Relaxed structures: amorphous SiO2/HfO2 with an oxide layer of 50% Tm and 50% W

Each slab has the added oxide between SiO2 below and HfO2 above. Learned potentials melted, quenched and relaxed it. DFT then relaxed only its middle, for up to 12 steps.

A slab (Hf24O114Si24Tm4W4), relaxed in r2SCAN:
170
Lattice="10.5 0 0 0 10.5 0 0 0 30" pbc="T T F"
O 7.79 6.24 5.223
O 10.41 6.859 5.214
O 4.939 6.402 5.275
O 6.233 4.165 5.448
O 9.533 4.225 5.554
O 2.525 7.428 5.598
O 0.733 9.463 5.585
O 2.498 0.951 5.763
O 7.831 2.153 5.845
Si 6.339 5.727 5.778
Si 9.263 5.832 5.806
O 10.414 1.648 5.87
Si 0.988 7.881 5.934
O 5.089 1.95 6.007
Si 1.001 0.464 6.211
Si 6.422 2.822 6.316
Si 9.294 2.764 6.279
Si 3.802 6.824 6.39
Si 3.625 1.691 6.675
O 2.949 3.075 7.162
O 3.467 5.588 7.424
O 6.349 5.993 7.385
O 9.305 6.053 7.43
O 4.55 7.909 7.355
O 0.857 7.606 7.536
O 0.977 0.293 7.817
O 1.061 4.887 7.773
O 3.947 0.714 7.908
O 9.174 3.035 7.903
O 6.599 3.22 7.903
O 7.126 8.416 7.86
Si 2.572 4.368 8.036
Si 5.906 7.375 8.09
Si 0.24 6.236 8.166
O 9.079 9.995 8.549
O 6.504 0.295 8.653
Si 7.905 3.385 8.88
Si 7.565 9.588 8.879
Si 4.963 0.534 9.098
Si 0.083 10.353 9.091
O 3.148 4.197 9.505
O 5.583 7.262 9.659
O 7.44 4.695 9.805
O 0.237 6.267 9.786
O 4.811 1.878 9.966
O 0.743 9.169 9.969
O 4.413 9.822 10.003
O 0.058 1.053 10.129
O 8.391 2.448 10.155
O 7.362 9.05 10.42
O 0.447 3.551 10.643
Si 9.906 2.359 10.784
Si 3.569 4.512 11.002
Si 6.314 7.916 10.959
O 5.095 5.015 11.19
Si 6.76 5.097 11.241
Si 0.754 6.067 11.316
Si 4.717 2.011 11.56
O 2.278 5.324 11.609
O 7.113 6.665 11.593
Si 1.045 9.055 11.574
Si 4.132 9.678 11.596
O 3.497 3.087 11.845
O 6.164 2.542 11.936
O 1.045 7.503 11.92
O 2.588 9.469 11.883
O 5.21 8.524 12.001
O 4.446 0.614 12.324
O 9.928 2.146 12.45
O 10.323 5.383 12.439
O 0.012 9.793 12.531
O 7.444 4.425 12.582
Tm 1.087 3.593 12.754
W 6.942 2.767 13.684
O 7.6 1.111 13.822
Tm 9.723 0.567 13.889
Tm 8.854 5.454 14.155
O 2.42 3.041 14.398
O 5.348 2.788 14.473
O 0.121 3.982 14.704
O 8.009 3.602 14.831
O 7.197 6.517 14.97
O 2.945 0.136 15.346
Hf 3.728 1.892 15.446
O 0.422 0.37 15.607
W 1.443 3.95 16.014
O 1.984 5.601 16.047
O 9.307 6.233 16.203
Si 7.683 6.568 16.497
O 1.262 8.3 16.511
O 5.279 1.352 16.74
W 1.691 9.996 16.675
O 2.706 2.798 16.844
O 7.714 2.681 17.359
O 0.363 4.066 17.449
O 7.542 7.917 17.374
O 7.101 5.371 17.461
Tm 0.369 6.551 17.582
O 7.657 10.482 17.574
O 3.28 9.895 17.76
W 6.623 1.411 17.894
O 0.786 10.477 18.189
Hf 7.718 4.263 18.923
Hf 7.535 8.967 19.05
O 9.403 5.461 19.142
O 1.651 5.794 19.118
O 9.493 7.966 19.183
O 6.097 2.758 19.251
O 5.634 8.064 19.348
O 1.994 2.844 19.402
O 6.101 0.211 19.499
O 9.261 2.925 19.511
Hf 3.988 9.278 19.533
O 2.139 8.397 19.628
Hf 0.52 4.122 19.694
Hf 0.295 9.42 19.868
O 8.876 10.362 20.039
O 7.206 5.464 20.525
O 3.799 0.449 20.582
O 3.975 5.723 20.761
Hf 5.572 1.704 20.935
Hf 2.277 1.773 20.95
Hf 2.217 6.688 20.859
Hf 5.621 6.741 20.945
Hf 9.23 6.667 20.872
O 0.693 0.445 21.033
Hf 9.318 1.587 20.974
O 7.56 8.008 21.216
O 0.438 5.524 21.266
O 0.315 8.066 21.429
O 4.008 8.192 21.408
O 7.455 2.365 21.457
O 4.021 2.829 21.462
O 0.452 2.894 21.464
O 2.216 1.63 23.066
O 5.714 1.629 23.066
O 9.215 1.63 23.067
O 2.213 6.88 23.067
O 5.715 6.88 23.069
O 9.215 6.88 23.069
O 2.219 4.155 23.259
O 5.715 4.155 23.262
O 9.216 4.153 23.266
O 2.216 9.405 23.262
O 5.718 9.404 23.262
O 9.215 9.404 23.267
Hf 0.467 3.041 23.55
Hf 3.966 3.041 23.551
Hf 7.464 3.041 23.551
Hf 0.466 8.29 23.554
Hf 3.966 8.292 23.551
Hf 7.465 8.291 23.556
Hf 2.217 0.377 24.649
Hf 5.716 0.376 24.649
Hf 2.217 5.625 24.649
Hf 9.216 0.376 24.651
Hf 5.715 5.626 24.652
Hf 9.217 5.625 24.652
O 0.467 1.667 25.02
O 3.966 1.669 25.022
O 7.462 1.668 25.021
O 0.466 6.915 25.024
O 3.962 6.919 25.021
O 7.465 6.918 25.027
O 0.469 4.476 25.075
O 3.967 4.478 25.078
O 7.464 4.479 25.076
O 0.467 9.728 25.076
O 3.967 9.729 25.076
O 7.465 9.728 25.08

A slab (Hf24O114Si24Tm4W4), relaxed in r2SCAN:
170
Lattice="10.5 0 0 0 10.5 0 0 0 30" pbc="T T F"
O 8.519 3.264 5.349
O 7.074 5.351 5.278
O 4.987 6.878 5.438
O 9.658 9.838 5.469
O 0.181 1.954 5.617
O 0.359 4.674 5.63
O 10.15 7.222 5.641
O 5.812 2.971 5.716
O 2.232 6.563 5.708
O 7.643 7.976 5.718
O 3.707 4.437 5.753
Si 7.146 3.866 5.946
Si 6.57 6.749 5.928
Si 9.993 3.36 6.04
Si 3.713 6.039 6.101
Si 9.18 8.419 6.145
Si 0.732 6.16 6.209
Si 0.029 0.477 6.269
O 3.584 1.677 6.361
Si 4.358 3.107 6.45
O 1.559 10.446 6.477
Si 2.772 0.63 7.319
O 6.54 6.491 7.517
O 7.267 3.893 7.571
O 9.779 0.637 7.713
O 9.819 3.483 7.652
O 3.912 6.239 7.705
O 0.684 6.24 7.839
O 9.44 8.628 7.764
O 3.672 9.899 7.921
O 4.418 3.445 8.02
O 2.139 1.494 8.548
Si 8.556 4.02 8.526
Si 5.299 6.483 8.528
O 8.817 5.601 8.849
Si 9.726 9.904 8.79
O 5.277 8.009 9.106
Si 10.311 6.17 9.193
Si 4.237 9.235 9.316
Si 4.522 3.908 9.539
O 5.457 5.26 9.593
O 0.628 10.117 9.644
O 8.412 3.053 9.818
Si 1.435 1.031 9.918
O 8.529 9.914 9.924
O 10.258 7.574 10.045
O 0.469 5.12 10.233
O 3.047 8.595 10.196
O 4.946 10.43 10.18
O 5.017 2.549 10.25
O 3.15 4.302 10.304
O 0.339 2.095 10.377
O 2.694 1.04 10.947
Si 4.323 1.249 10.919
Si 9.398 2.485 10.982
Si 8.45 10.114 11.556
Si 10.465 7.784 11.656
Si 2.993 8.043 11.734
O 8.803 1.19 11.76
Si 0.19 4.924 11.838
Si 3.095 4.887 11.825
O 3.385 6.469 11.774
O 9.651 3.705 11.996
O 1.429 8.191 12.132
O 9.501 8.989 12.215
O 10.09 6.358 12.344
O 4.823 1.366 12.445
O 1.636 4.606 12.481
O 7.23 9.776 12.577
O 4.238 4.14 12.699
O 3.917 8.858 12.726
Tm 5.36 10.054 13.552
O 6.534 4.11 13.845
W 4.957 2.89 13.955
O 3.257 2.306 14.318
O 9.428 4.55 14.323
O 7.862 6.769 14.252
O 6.027 1.444 14.494
Tm 8.366 8.857 14.593
W 7.88 5.022 14.831
O 10.102 10.384 15.128
O 6.268 8.971 15.323
O 4.892 3.379 15.749
O 2.498 4.699 15.822
O 7.633 3.44 16.086
O 5.07 6.505 16.051
O 0.958 1.926 16.332
Hf 2.832 2.851 16.273
O 1.169 7.19 16.323
Hf 2.991 6.47 16.422
Si 5.442 8.038 16.416
O 3.885 8.644 16.412
O 8.211 0.509 16.5
O 4.035 0.843 16.604
Tm 6.292 1.758 16.635
O 8.292 5.751 16.571
O 8.785 8.393 16.629
W 10.188 0.671 16.718
O 1.376 9.924 16.993
Hf 9.981 6.897 17.227
W 3.038 10.143 17.621
O 9.444 2.218 17.867
Hf 8.151 4.12 17.895
O 6.225 8.177 17.869
Hf 7.73 9.621 18.032
O 10.074 5.015 18.094
O 3.453 3.333 18.175
O 6.279 3.186 18.332
O 3.266 6.152 18.349
O 6.372 0.475 18.388
O 9.835 10.256 18.45
O 2.573 0.976 18.717
O 6.726 5.588 18.725
Hf 4.845 4.742 18.856
O 3.537 8.959 18.909
O 10.197 7.421 19.096
O 8.007 8.762 19.848
Hf 9.952 1.994 19.895
O 8.729 3.659 19.916
Hf 10.197 5.21 20.047
Hf 6.792 7.141 19.999
Tm 6.393 1.881 20.061
Hf 2.997 2.432 20.111
O 0.99 3.38 20.083
Hf 2.859 7.372 20.096
Hf 10.193 9.213 20.307
O 4.565 3.717 20.445
O 4.812 6.488 20.43
O 1.485 8.695 20.521
O 0.803 0.658 20.608
O 8.351 0.897 20.584
O 4.521 1.08 20.601
O 1.453 6.002 20.617
O 8.369 6.138 20.651
O 2.988 2.19 22.226
O 6.493 2.187 22.226
O 9.99 2.19 22.229
O 2.987 7.441 22.228
O 6.492 7.438 22.223
O 9.993 7.438 22.223
O 2.991 4.912 22.423
O 6.491 4.91 22.416
O 9.992 4.91 22.425
O 2.99 10.163 22.425
O 6.492 10.159 22.419
O 9.99 10.162 22.42
Hf 1.239 0.777 22.712
Hf 4.742 0.775 22.708
Hf 8.241 0.777 22.71
Hf 1.241 6.027 22.712
Hf 4.741 6.026 22.707
Hf 8.242 6.025 22.706
Hf 2.991 3.439 23.812
Hf 6.491 3.439 23.809
Hf 9.99 3.439 23.816
Hf 2.99 8.689 23.813
Hf 6.491 8.688 23.809
Hf 9.99 8.688 23.809
O 1.24 2.144 24.187
O 4.74 2.143 24.181
O 8.241 2.144 24.185
O 1.241 4.587 24.239
O 4.742 4.585 24.234
O 8.237 4.587 24.236
O 1.238 7.394 24.186
O 4.743 7.392 24.182
O 8.242 7.394 24.179
O 1.238 9.837 24.237
O 4.742 9.834 24.236
O 8.239 9.836 24.236

A slab (Hf24O114Si24Tm4W4), relaxed in r2SCAN:
170
Lattice="10.5 0 0 0 10.5 0 0 0 30" pbc="T T F"
O 1.726 0.815 5.268
O 8.563 4.352 5.321
O 8.873 7.211 5.401
O 9.904 9.843 5.389
O 4.494 1.259 5.466
O 7.326 1.817 5.592
O 9.898 2.016 5.626
O 2.766 3.223 5.649
Si 0.227 0.651 5.93
O 5.592 3.574 5.873
O 6.58 5.995 5.93
Si 2.967 1.622 5.96
Si 8.563 2.838 6.007
Si 8.208 5.837 5.977
Si 5.797 2.002 6.134
O 1.761 5.754 6.154
Si 9.53 8.482 6.216
Si 2.728 4.519 6.603
Si 5.654 4.928 6.738
O 0.451 7.987 6.77
O 4.114 5.325 6.864
Si 1.43 6.865 7.305
O 8.553 8.902 7.43
O 0.432 0.506 7.545
O 8.64 5.703 7.548
O 2.876 1.287 7.554
O 8.455 3.114 7.621
O 5.712 1.647 7.705
O 4.385 9.687 7.817
O 2.737 7.598 7.935
O 2.188 3.916 8.018
O 6.353 4.644 8.185
Si 7.969 4.474 8.395
Si 5.345 0.295 8.506
Si 1.719 0.686 8.529
O 0.811 6.047 8.557
Si 3.358 8.819 8.739
O 6.681 10.021 8.848
Si 8.082 9.222 8.927
O 2.128 9.775 9.15
Si 1.712 4.873 9.293
O 1.373 1.598 9.797
O 7.757 7.832 9.764
O 8.308 4.507 9.948
O 9.041 10.102 9.912
O 4.806 0.76 9.972
O 4.147 8.412 10.06
O 2.971 5.414 10.185
O 6.703 2.508 10.274
O 0.792 4.052 10.329
O 9.412 2.281 10.509
Si 0.496 2.53 10.758
Si 8.096 3.16 10.814
Si 5.861 1.357 11.036
Si 7.516 7.582 11.385
Si 8.566 10.176 11.47
O 7.081 0.397 11.635
Si 4.449 8.374 11.644
Si 3.495 5.584 11.736
O 6.005 8.032 11.79
O 4.901 4.923 12.104
O 7.75 6.178 12.07
O 8.502 8.697 12.072
O 3.524 7.158 12.185
O 0.852 2.22 12.328
O 5.046 1.733 12.382
O 7.844 3.287 12.4
O 9.403 0.603 12.464
O 4.159 9.732 12.462
O 2.309 4.94 12.673
Tm 6.651 4.858 13.186
Si 4.511 0.523 13.425
Si 0.142 1.206 13.401
Tm 7.654 1.562 13.831
O 10.12 5.054 13.837
O 0.841 10.458 14.102
W 1.293 4.938 14.208
O 5.893 0.297 14.256
O 3.341 0.877 14.401
O 9.714 1.86 14.593
O 8.179 10.094 14.799
O 6.773 3.335 14.906
O 1.565 3.441 15.107
O 1.762 6.284 15.291
Hf 9.951 10.251 15.795
Tm 2.492 10.213 15.941
Hf 6.629 10.008 16.036
O 0.581 8.713 16.061
O 4.634 9.363 16.087
O 0.8 0.893 16.644
O 6.694 1.357 16.742
W 6.413 3.256 16.767
O 4.742 3.511 16.808
O 4.711 6.346 16.759
Tm 0.379 2.926 16.881
O 10.423 5.083 16.982
Hf 0.83 6.975 17.044
O 7.153 4.875 17.126
O 6.624 8.272 17.058
O 2.783 8.19 17.307
W 4.594 7.933 17.366
O 8.652 10.166 17.425
O 8.83 2.772 17.489
O 3.317 1.005 17.651
O 9.383 7.242 17.752
Hf 8.805 5.247 18.231
Hf 8.099 1.305 18.689
Hf 8.007 8.387 18.694
O 1.389 6.496 18.844
O 1.311 2.624 18.9
O 6.558 2.763 18.855
O 6.796 10.188 19.078
O 1.393 10.33 19.077
O 5.013 8.104 19.177
W 2.643 1.197 19.259
O 7.412 6.514 19.284
O 9.431 4.26 19.802
O 3.743 2.605 20.008
O 9.483 1.329 20.129
O 9.229 8.996 20.091
O 3.765 0.009 20.198
O 3.933 5.996 20.343
Hf 0.228 3.032 20.622
Hf 5.546 2.961 20.624
Hf 2.052 6.432 20.606
Hf 5.796 6.508 20.592
Hf 5.573 9.947 20.625
Hf 0.274 9.973 20.692
O 6.437 4.686 21.144
O 6.429 1.249 21.161
O 1.422 1.292 21.176
O 1.418 4.639 21.194
O 1.486 8.323 21.18
O 6.543 8.277 21.222
O 0.142 2.996 22.817
O 5.392 2.996 22.823
O 0.14 6.498 22.819
O 5.39 6.499 22.823
O 0.14 9.996 22.818
O 5.389 9.997 22.824
O 2.671 2.997 23.017
O 7.919 2.998 23.02
O 2.669 6.497 23.017
O 7.917 6.5 23.021
O 2.668 9.998 23.018
O 7.917 9.998 23.021
Hf 1.557 1.248 23.301
Hf 6.806 1.248 23.309
Hf 1.558 4.745 23.302
Hf 6.808 4.748 23.307
Hf 1.556 8.247 23.302
Hf 6.804 8.249 23.311
Hf 4.143 2.996 24.407
Hf 9.395 2.997 24.405
Hf 4.141 6.496 24.408
Hf 9.393 6.498 24.405
Hf 4.14 9.997 24.408
Hf 9.393 9.997 24.405
O 0.188 1.248 24.773
O 2.996 1.248 24.831
O 5.437 1.247 24.78
O 8.248 1.248 24.834
O 0.189 4.745 24.773
O 2.997 4.747 24.831
O 5.437 4.747 24.778
O 8.249 4.75 24.833
O 0.188 8.248 24.776
O 2.995 8.247 24.829
O 5.436 8.247 24.783
O 8.248 8.249 24.834

A slab (Hf24O114Si24Tm4W4), relaxed in r2SCAN:
170
Lattice="10.5 0 0 0 10.5 0 0 0 30" pbc="T T F"
O 9.453 1.031 5.335
O 2.692 1.472 5.347
O 0.976 9.902 5.327
O 9.105 8.671 5.533
O 3.424 9.337 5.52
O 3.265 4.152 5.569
O 4.354 6.725 5.593
O 8.498 3.562 5.716
Si 9.963 10.041 5.846
Si 2.359 10.477 5.942
O 0.69 3.065 5.965
O 5.934 4.643 6.004
Si 9.647 2.476 6.129
Si 2.338 2.895 6.097
O 8.193 6.123 6.06
Si 4.397 5.188 6.207
Si 4.208 8.184 6.34
Si 7.524 4.675 6.444
O 5.645 8.907 6.618
Si 8.807 7.499 6.666
O 10.143 7.243 7.53
O 9.979 10.101 7.468
O 2.252 0.192 7.574
O 9.347 2.107 7.693
O 2.799 2.696 7.654
O 3.351 7.867 7.693
O 7.481 0.161 7.82
O 3.961 5.355 7.776
O 7.769 8.031 7.773
Si 6.704 9.219 7.803
O 7.533 4.379 8.031
Si 9.003 0.622 8.25
Si 2.952 1.328 8.518
Si 3.072 6.487 8.528
O 1.5 6.109 8.661
O 4.458 0.77 8.782
Si 0.044 6.668 8.971
O 5.932 9.124 9.212
O 9.397 5.622 9.415
Si 7.968 4.89 9.5
O 9.132 0.972 9.849
Si 4.963 10.206 9.921
O 2.278 1.423 9.963
O 3.639 6.657 10.002
O 6.824 5.792 10.229
O 0.275 7.699 10.166
O 8.218 3.572 10.455
O 0.362 3.001 10.55
Si 9.383 2.383 10.673
O 3.83 9.295 10.654
O 5.784 0.526 11.032
Si 3.697 7.76 11.165
Si 1.673 2.219 11.273
Si 6.308 6.19 11.743
Si 0.65 7.857 11.738
O 2.823 3.182 11.874
O 5.106 7.28 11.873
O 2.283 7.682 11.984
O 9.027 2.135 12.234
O 10.47 9.197 12.156
O 1.067 1.273 12.4
O 5.949 4.798 12.505
O 7.655 6.792 12.466
Si 6.304 0.547 12.565
O 10.367 6.673 12.611
O 7.684 10.401 12.901
O 6.141 2.131 12.999
Tm 7.718 3.548 13.03
Tm 9.857 0.304 13.183
Tm 4.338 3.352 13.248
Si 8.963 6.758 13.405
O 5.057 10.269 13.415
O 8.835 5.278 14.184
O 4.548 7.759 14.552
O 8.882 7.869 14.579
O 0.546 9.402 14.801
O 4.021 1.958 14.907
W 4.571 9.405 14.943
O 8.494 2.969 15.055
O 8.872 0.173 15.388
O 5.163 4.209 15.359
O 0.658 4.406 15.604
W 9.477 4.444 15.842
O 3.008 9.679 15.773
W 9.738 8.989 15.884
Si 4.943 2.691 15.983
O 5.795 9.493 16.301
O 6.311 1.874 16.352
Hf 8.193 1.56 16.619
O 0.168 7.54 16.758
O 2.954 6.789 16.892
O 9.067 5.712 17.026
O 8.13 8.688 17.037
Tm 4.598 5.469 17.111
Hf 2.065 8.409 17.133
O 6.083 6.926 17.153
Si 6.585 8.403 17.309
O 4.254 3.096 17.424
O 9.366 3.136 17.356
O 10.484 10.005 17.354
O 8.318 0.937 18.587
Hf 10.084 6.663 18.697
O 3.293 8.991 18.654
O 5.979 4.365 18.834
O 6.185 9.005 18.808
O 0.787 4.965 18.924
O 3.551 4.76 19.035
O 0.923 8.273 18.973
O 3.303 1.505 19.072
O 5.721 1.548 19.114
O 0.369 1.521 19.241
Hf 9.888 10.117 19.291
W 4.474 3.156 19.364
Hf 9.966 3.417 19.356
Hf 4.524 10.343 19.412
O 8.889 8.11 19.531
O 8.818 5.29 19.59
Hf 7.266 1.359 20.435
Hf 7.091 4.842 20.439
O 8.349 3.038 20.517
Hf 2.115 5.136 20.544
Hf 7.23 8.534 20.547
Hf 1.9 1.436 20.565
Hf 2.175 8.386 20.567
O 3.246 6.769 20.706
O 3.235 3.176 20.811
O 8.43 10.252 20.8
O 6.398 6.699 20.89
O 0.679 10.142 20.931
O 3.21 10.221 20.91
O 5.766 3.197 20.968
O 0.711 3.288 21.002
O 0.673 6.671 20.954
O 5.883 10.172 20.993
O 1.824 1.449 22.644
O 7.075 1.448 22.646
O 1.824 4.943 22.642
O 7.073 4.945 22.647
O 1.823 8.448 22.64
O 7.072 8.446 22.645
O 4.546 1.444 22.834
O 9.796 1.452 22.841
O 4.546 4.941 22.839
O 9.795 4.947 22.838
O 4.545 8.442 22.837
O 9.795 8.448 22.84
Hf 0.414 3.199 23.128
Hf 5.664 3.193 23.127
Hf 0.409 6.697 23.124
Hf 5.66 6.693 23.128
Hf 0.411 10.199 23.126
Hf 5.662 10.194 23.127
Hf 3.078 1.442 24.228
Hf 8.327 1.448 24.231
Hf 3.075 4.94 24.228
Hf 8.326 4.945 24.231
Hf 3.073 8.442 24.225
Hf 8.323 8.446 24.23
O 1.783 3.197 24.604
O 7.032 3.196 24.604
O 1.779 6.698 24.595
O 7.029 6.699 24.602
O 1.78 10.194 24.599
O 4.222 10.193 24.649
O 7.03 10.197 24.602
O 4.225 3.189 24.653
O 9.475 3.199 24.657
O 4.22 6.691 24.652
O 9.471 6.695 24.653
O 9.472 10.198 24.652

A slab (Hf24O114Si24Tm4W4), relaxed in r2SCAN:
170
Lattice="10.5 0 0 0 10.5 0 0 0 30" pbc="T T F"
O 9.097 1.572 5.274
O 8.231 4.339 5.363
O 7.171 6.848 5.365
O 8.261 9.441 5.42
O 0.413 10.182 5.664
Si 9.341 0.075 5.926
O 5.529 4.785 6.035
Si 7.1 5.345 6.045
O 3.192 10.084 6.015
Si 8.939 3.014 6.066
Si 7.196 8.347 6.052
O 5.653 8.899 6.07
O 5.599 0.946 6.249
O 2.897 3.779 6.488
O 10.487 3.394 6.577
Si 4.717 10.113 6.635
Si 1.708 10.411 6.647
O 1.726 1.472 7.086
O 7.702 2.66 7.09
Si 4.393 4.19 7.093
Si 1.526 3.075 7.151
Si 6.295 1.896 7.387
O 9.164 0.213 7.543
O 7.541 5.536 7.604
O 7.702 8.119 7.582
O 5.116 2.912 7.789
O 1.435 9.415 7.904
O 4.487 10.1 8.244
O 4.138 5.215 8.326
O 3.174 7.488 8.412
Si 7.386 6.855 8.548
O 6.744 0.899 8.578
O 1.603 3.578 8.684
Si 8.28 0.438 8.864
O 5.848 6.997 9.047
Si 4.311 6.583 9.142
Si 2.058 8.47 9.068
O 8.016 9.578 9.736
O 0.884 7.622 9.806
Si 4.198 10.223 9.839
O 8.974 1.457 9.95
O 8.271 6.643 9.861
O 3.682 1.202 10.24
Si 1.498 3.982 10.21
O 2.894 9.309 10.163
O 0.339 5.081 10.511
O 2.876 4.659 10.67
O 5.484 9.758 10.704
O 4.162 6.727 10.766
O 1.487 2.61 11.04
Si 0.557 6.622 11.052
Si 7.058 9.596 11.059
Si 2.787 1.734 11.488
Si 8.188 6.863 11.47
Si 8.67 1.532 11.57
Si 3.211 5.844 11.714
O 7.309 8.179 11.816
O 7.567 0.375 11.924
O 8.008 2.983 11.901
O 9.746 7.058 11.885
O 1.827 6.612 12.077
O 7.568 5.575 12.238
O 3.878 2.602 12.312
O 2.088 0.58 12.357
O 9.983 1.36 12.466
Si 7.521 4.114 12.93
O 3.896 5.194 13.014
Si 0.735 0.725 13.3
Si 4.379 3.677 13.375
O 6.021 3.786 13.488
O 0.346 9.754 13.798
O 8.521 4.11 14.245
O 3.495 8.408 14.208
O 1.197 1.67 14.539
O 5.697 0.065 14.71
O 3.866 3.238 14.834
O 6.051 7.831 15.118
Tm 1.545 8.898 15.181
W 4.793 9.116 15.209
O 1.743 6.716 15.461
O 2.988 10.35 15.761
Hf 2.522 1.793 16.022
W 8.51 4.011 16.111
O 7.14 2.666 16.218
O 1.757 4.081 16.227
O 6.925 5.174 16.204
Tm 5.292 3.841 16.353
O 9.737 2.786 16.492
O 9.369 5.615 16.637
Tm 6.589 0.64 16.729
Tm 7.386 7.158 16.7
W 2.215 5.657 16.765
O 4.047 5.683 16.849
O 7.987 9.299 16.814
O 4.528 1.928 16.998
O 0.143 8.956 16.987
O 5.028 9.268 17.04
O 1.419 1.748 17.632
O 8.45 0.753 18.09
W 9.339 9.426 18.11
O 1.257 6.393 18.189
O 8.491 3.973 18.34
Hf 10.098 2.14 18.526
O 6.228 7.137 18.54
O 8.941 7.514 18.495
O 5.791 3.91 18.616
O 3.327 3.961 18.665
O 3.364 0.309 18.812
O 5.926 0.477 18.793
O 0.512 3.944 18.785
Hf 9.833 5.553 18.809
O 3.566 7.449 18.77
O 0.062 0.128 18.945
Hf 4.446 2.115 19.062
Hf 4.559 5.659 19.111
Hf 4.549 9.209 19.097
O 8.37 9.328 19.916
Hf 7.254 3.905 20.073
Hf 1.818 0.293 20.16
Hf 7.365 0.596 20.196
O 8.46 2.234 20.217
Hf 1.952 3.86 20.199
Hf 1.998 7.393 20.216
Hf 7.376 7.448 20.168
O 8.393 5.655 20.265
O 0.61 2.089 20.537
O 3.066 2.135 20.491
O 3.137 5.631 20.531
O 5.892 2.202 20.618
O 5.9 5.642 20.633
O 0.557 5.758 20.588
O 0.673 8.939 20.608
O 5.928 9.017 20.603
O 3.135 9.124 20.564
O 1.778 0.369 22.267
O 7.03 0.377 22.274
O 1.78 3.873 22.269
O 7.03 3.867 22.274
O 1.78 7.371 22.273
O 7.029 7.371 22.273
O 4.502 0.373 22.463
O 9.751 0.371 22.463
O 4.503 3.87 22.467
O 9.753 3.873 22.465
O 4.503 7.371 22.468
O 9.751 7.372 22.466
Hf 0.367 2.122 22.749
Hf 5.62 2.122 22.759
Hf 0.368 5.623 22.755
Hf 5.617 5.62 22.757
Hf 0.367 9.122 22.753
Hf 5.617 9.123 22.755
Hf 3.031 0.37 23.853
Hf 8.283 0.371 23.858
Hf 3.03 3.869 23.855
Hf 8.283 3.87 23.858
Hf 3.032 7.37 23.856
Hf 8.282 7.371 23.857
O 1.737 2.122 24.223
O 6.988 2.124 24.237
O 1.737 5.622 24.23
O 6.988 5.623 24.23
O 1.737 9.125 24.228
O 6.987 9.125 24.228
O 4.178 2.119 24.281
O 9.431 2.12 24.278
O 4.178 5.62 24.281
O 9.429 5.621 24.281
O 4.178 9.121 24.279
O 9.429 9.122 24.281
